Relaxed structures from a DFT study of an adlayer of (CH3)3CN on Mo(110)

They can include metastable forms and reference structures, such as a clean host or a free molecule. Learned potentials proposed many of the starting structures, and made any amorphous part.

A slab (C20H45Mo64N5), relaxed in rev-vdW-DF2 with the first 32 atoms held:
134
Lattice="10.9074 0 0 -3.6358 10.2836 0 0 0 25" pbc="T T F"
Mo 0 0 6
Mo 2.727 0 6
Mo 5.454 0 6
Mo 8.181 0 6
Mo -0.909 2.571 6
Mo 1.818 2.571 6
Mo 4.545 2.571 6
Mo 7.272 2.571 6
Mo -1.818 5.142 6
Mo 0.909 5.142 6
Mo 3.636 5.142 6
Mo 6.363 5.142 6
Mo -2.727 7.713 6
Mo 0 7.713 6
Mo 2.727 7.713 6
Mo 5.454 7.713 6
Mo 0.909 1.285 8.226
Mo 3.636 1.285 8.226
Mo 6.363 1.285 8.226
Mo 9.089 1.285 8.226
Mo 0 3.856 8.226
Mo 2.727 3.856 8.226
Mo 5.454 3.856 8.226
Mo 8.181 3.856 8.226
Mo -0.909 6.427 8.226
Mo 1.818 6.427 8.226
Mo 4.545 6.427 8.226
Mo 7.272 6.427 8.226
Mo -1.818 8.998 8.226
Mo 0.909 8.998 8.226
Mo 3.636 8.998 8.226
Mo 6.363 8.998 8.226
Mo 2.714 0.002 10.445
Mo 7.254 2.56 10.422
Mo 0.899 5.128 10.44
Mo 6.361 5.147 10.44
Mo 3.65 5.152 10.425
Mo 0.009 7.72 10.448
Mo 7.274 10.256 10.411
Mo 1.828 2.567 10.475
Mo 4.548 2.574 10.517
Mo 9.987 2.567 10.467
Mo 9.076 5.148 10.465
Mo 2.721 7.716 10.459
Mo 5.454 7.726 10.473
Mo 8.147 7.739 10.497
Mo 4.595 10.245 10.474
Mo 1.809 10.278 10.503
Mo 9.134 1.262 12.545
Mo 0.935 1.285 12.58
Mo 6.461 1.284 12.585
Mo 8.217 3.846 12.607
Mo 2.673 3.933 12.634
Mo -0.907 6.425 12.629
Mo 1.863 6.431 12.63
Mo 4.597 6.365 12.573
Mo 7.134 6.465 12.623
Mo -1.815 9.081 12.584
Mo 0.852 9.066 12.628
Mo 5.417 3.816 12.675
Mo -0.01 3.892 12.671
Mo 3.687 9.005 12.7
Mo 3.784 1.236 12.85
Mo 6.452 9.011 13.35
N 1.34 2.884 13.888
N 2.138 7.968 13.919
N -1.439 4.805 13.963
N 5.293 2.2 14.083
H 7.118 5.2 14.318
H -1.364 7.531 14.517
H 4.289 9.409 14.713
H 7.419 6.934 14.914
H 2.653 10.214 14.937
H 7.638 3.255 15.105
C 7.596 5.856 15.111
H 0.049 6.588 15.126
H 7.667 1.496 15.178
C -1.829 5.507 15.248
H 4.559 7.124 15.153
N 6.575 9.001 15.15
H 2.227 0.821 15.32
H 3.322 2.212 15.332
H -0.873 2.842 15.325
H 5.288 4.535 15.298
C -1.015 6.787 15.291
C 2.619 8.113 15.322
C 3.333 9.444 15.31
H -0.196 1.208 15.363
C 1.287 2.769 15.355
H 3.168 6.03 15.383
C 5.688 2.386 15.54
C 7.215 2.389 15.633
H 0.914 4.897 15.564
H 2.603 4.414 15.666
C 3.594 6.992 15.678
C 2.393 1.818 15.752
C -0.077 2.228 15.759
H 4.587 0.52 16.012
C 1.589 4.133 15.963
H 6.998 5.6 15.986
H 0.647 8.728 16.05
C 5.198 3.75 16.066
H -1.129 7.318 16.244
H -1.987 9.192 16.159
H 3.699 9.74 16.293
H 4.152 3.71 16.378
C 1.514 8.143 16.387
C 5.169 1.294 16.524
C -1.61 4.819 16.613
C 6.784 9.047 16.612
H 9.154 0.577 16.729
H 7.512 2.429 16.693
H 8.776 3.869 16.718
H 1.188 7.133 16.663
H 2.502 1.731 16.842
H -0.556 4.669 16.849
H 3.784 6.974 16.763
H -0.189 2.214 16.854
C -2.692 9.53 16.928
H 0.988 0.331 16.982
H 6 0.806 17.045
H 5.788 4.043 16.951
H 5.775 7.112 16.992
H 1.538 4.118 17.065
H 7.541 7.083 17.245
H 4.533 1.74 17.299
C 6.636 7.688 17.341
H 1.917 8.617 17.296
C 5.795 9.997 17.339
H 8.889 5.503 17.375
H 4.886 9.46 17.643
H -2.37 9.136 17.907
H 9.907 0.078 18.263
H 6.501 7.897 18.414

A slab (C20H45Mo64N5), relaxed in rev-vdW-DF2 with the first 32 atoms held:
134
Lattice="10.9074 0 0 -3.6358 10.2836 0 0 0 25" pbc="T T F"
Mo 0 0 6
Mo 2.727 0 6
Mo 5.454 0 6
Mo 8.181 0 6
Mo -0.909 2.571 6
Mo 1.818 2.571 6
Mo 4.545 2.571 6
Mo 7.272 2.571 6
Mo -1.818 5.142 6
Mo 0.909 5.142 6
Mo 3.636 5.142 6
Mo 6.363 5.142 6
Mo -2.727 7.713 6
Mo 0 7.713 6
Mo 2.727 7.713 6
Mo 5.454 7.713 6
Mo 0.909 1.285 8.226
Mo 3.636 1.285 8.226
Mo 6.363 1.285 8.226
Mo 9.089 1.285 8.226
Mo 0 3.856 8.226
Mo 2.727 3.856 8.226
Mo 5.454 3.856 8.226
Mo 8.181 3.856 8.226
Mo -0.909 6.427 8.226
Mo 1.818 6.427 8.226
Mo 4.545 6.427 8.226
Mo 7.272 6.427 8.226
Mo -1.818 8.998 8.226
Mo 0.909 8.998 8.226
Mo 3.636 8.998 8.226
Mo 6.363 8.998 8.226
Mo 0.01 0.014 10.433
Mo 7.277 2.552 10.43
Mo 3.611 5.113 10.387
Mo 0.006 7.722 10.442
Mo 2.736 7.686 10.428
Mo 2.739 0 10.472
Mo -0.908 2.577 10.451
Mo 1.824 2.578 10.466
Mo 4.497 2.605 10.454
Mo 0.933 5.123 10.492
Mo 6.373 5.132 10.478
Mo 9.084 5.143 10.497
Mo 5.447 7.713 10.477
Mo 8.162 7.71 10.466
Mo 1.826 10.277 10.488
Mo 4.555 10.281 10.503
Mo 5.421 3.876 12.542
Mo 1.863 6.426 12.548
Mo 4.527 6.407 12.547
Mo 0.851 1.333 12.562
Mo 6.313 1.35 12.554
Mo 0.103 3.793 12.62
Mo -0.975 6.407 12.635
Mo 0.996 8.929 12.58
Mo -1.824 9.008 12.644
Mo 3.617 1.29 12.693
Mo 9.105 1.287 12.671
Mo 8.204 3.897 12.657
Mo 6.45 8.973 12.653
Mo 7.248 6.441 12.762
Mo 3.611 9.087 12.795
Mo 2.764 3.865 13.305
N 5.663 7.477 13.925
N -0.362 9.861 13.865
N 7.592 0.551 14.001
N 8.607 5.387 14.068
H -0.244 3.939 14.788
H 0.331 5.662 14.792
H 5.933 2.275 14.924
H 7.406 3.237 14.897
H 9.536 2.304 15.008
H 3.572 8.594 15.037
N 2.786 3.954 15.1
H 3.217 6.834 15.077
H 9.855 0.592 15.248
C -0.292 4.921 15.323
H -1.683 7.503 15.309
H -2.427 9.173 15.289
C -0.355 9.859 15.346
H 4.962 0.872 15.438
C 7.737 1.123 15.396
C 6.904 2.414 15.428
H 4.883 5.213 15.412
H 6.604 5.634 15.427
C 5.313 7.346 15.367
H 0.274 7.748 15.351
H 3.402 1.724 15.46
C -1.733 5.36 15.475
C 3.826 7.632 15.528
H 1.562 8.921 15.508
C 9.232 1.424 15.603
H 1.408 0.584 15.663
C 3.944 0.842 15.827
C 5.621 5.922 15.813
C 0.533 8.7 15.817
C -1.798 9.873 15.849
H 5.906 9.349 15.892
H 0.878 2.71 16.126
C -1.794 6.748 16.087
H 7.177 8.162 16.061
C 6.116 8.329 16.202
H 0.155 4.732 16.3
H 6.706 2.737 16.457
H 8.8 3.423 16.501
H 2.618 10.17 16.481
C 7.265 0.277 16.598
H 4.671 2.999 16.622
C 2.667 3.929 16.571
C 8.599 4.481 16.614
H 1.63 5.91 16.559
H 8.157 6.879 16.597
H 3.539 7.748 16.582
H 9.491 1.606 16.659
H 7.535 4.64 16.793
H -1.008 6.871 16.845
H 4.299 9.735 16.828
H 3.987 0.867 16.927
H 5.631 5.857 16.912
H 0.51 8.597 16.916
H -1.868 9.648 16.927
C 1.561 2.898 16.961
H 2.005 1.94 17.246
C 2.333 5.327 17.159
C 3.988 3.512 17.297
H 3.246 5.916 17.259
H 5.883 8.226 17.276
H 7.261 0.94 17.479
H 9.131 4.806 17.524
H 4.513 4.381 17.706
H 0.977 3.257 17.824
H 3.764 2.842 18.139
H 1.917 5.2 18.172
